Relaxed structures: P63/mmc NbSe2(0001) on Pmc21 AlGaN2(010) [wurtzite (10-10)]

3 cells of NbSe2(0001) on 2 of AlGaN2(010), with [01-10] along [10-1]; the film is strained by +4.6% and −2.2% in the plane and −0.8% along its normal. The learned potential PET-MAD placed the film on the substrate, for up to three pairs of terminations. DFT then relaxed up to 6 Å on each side of the interface, with the rest of the substrate held and the rest of the film rigid, and the same atoms of each slab alone.

The interface (16 Al, 16 Ga, 32 N, 6 Nb and 12 Se atoms), relaxed in r2SCAN+rVV10:
82
Lattice="3.1415 5.0877 0 -3.1415 5.0877 0 0 0 44.8" pbc="T T F"
N 0 1.965 6.559
N 0 7.053 6.559
Ga 0 0.17 6.773
Ga 0 5.258 6.773
Al -1.57 7.619 7.322
Al 1.572 7.619 7.322
N -1.57 4.422 7.428
N 1.571 4.422 7.428
Al -1.571 5.1 9.247
Al 1.571 5.1 9.247
N -1.571 6.983 9.163
N 1.57 6.983 9.163
Ga -0.001 2.53 10.091
N 0 4.499 10.073
Ga -0.001 7.618 10.091
N 0 9.587 10.073
Ga 0 0.002 11.931
Ga 0 5.09 11.931
N 0 1.963 11.96
N 0 7.051 11.96
Al -1.571 2.544 12.832
Al 1.571 2.544 12.832
N -1.571 4.433 12.869
N 1.571 4.433 12.869
Al -1.571 5.088 14.634
Al 1.571 5.088 14.634
N -1.571 6.976 14.597
N 1.571 6.976 14.597
Ga 0 2.546 15.535
N 0 4.507 15.506
Ga 0 7.634 15.535
N 0 9.595 15.506
Ga 0 0.002 17.366
N 0 1.963 17.395
Ga 0 5.09 17.366
N 0 7.051 17.395
Al -1.571 2.544 18.267
Al 1.571 2.544 18.267
N -1.571 4.433 18.304
N 1.571 4.433 18.304
N -1.571 6.976 20.032
N 1.571 6.976 20.032
Al -1.571 5.088 20.069
Al 1.571 5.088 20.069
N 0 4.507 20.941
N 0 9.595 20.941
Ga 0 2.546 20.97
Ga 0 7.634 20.97
N 0.004 1.955 22.835
Ga 0.001 5.102 22.786
N 0.004 7.064 22.829
Ga 0.003 10.169 22.818
Al -1.564 2.561 23.688
Al 1.572 2.561 23.688
N -1.541 4.446 23.725
N 1.545 4.446 23.722
Al -1.561 5.092 25.527
Al 1.564 5.093 25.524
N -1.53 6.981 25.483
N 1.544 6.981 25.483
N -0.001 9.664 26.209
Ga 0.007 2.495 26.337
Ga 0.007 7.824 26.26
N 0.003 4.416 26.373
Se 0.07 1.448 28.682
Se 0.086 4.775 28.721
Se 0.072 8.088 28.768
Nb -1.95 4.784 30.299
Nb 1.136 3.101 30.355
Nb 1.161 6.429 30.366
Se 0.101 1.368 31.974
Se 0.055 4.77 32.038
Se 0.103 8.175 31.971
Se -1.062 3.096 35.032
Se 2.079 4.792 35.032
Se -1.062 6.488 35.032
Nb 1.005 3.096 36.662
Nb -2.137 4.792 36.662
Nb 1.005 6.487 36.662
Se -1.064 3.095 38.313
Se 2.077 4.791 38.313
Se -1.064 6.487 38.313

The strained slab of P63/mmc NbSe2(0001) alone (6 Nb and 12 Se atoms), relaxed in r2SCAN+rVV10:
18
Lattice="3.1415 5.0877 0 -3.1415 5.0877 0 0 0 23.04" pbc="T T F"
Se 0.095 1.442 6.718
Se 0.095 4.834 6.718
Se 0.095 8.226 6.718
Nb 1.179 3.138 8.377
Nb -1.963 4.835 8.377
Nb 1.18 6.53 8.377
Se 0.1 1.442 10.016
Se 0.101 4.834 10.015
Se 0.1 8.226 10.016
Se -1.014 3.147 12.98
Se 2.127 4.843 12.98
Se -1.014 6.539 12.98
Nb 1.053 3.147 14.61
Nb -2.089 4.842 14.61
Nb 1.053 6.538 14.61
Se -1.016 3.146 16.261
Se 2.125 4.842 16.261
Se -1.016 6.538 16.261
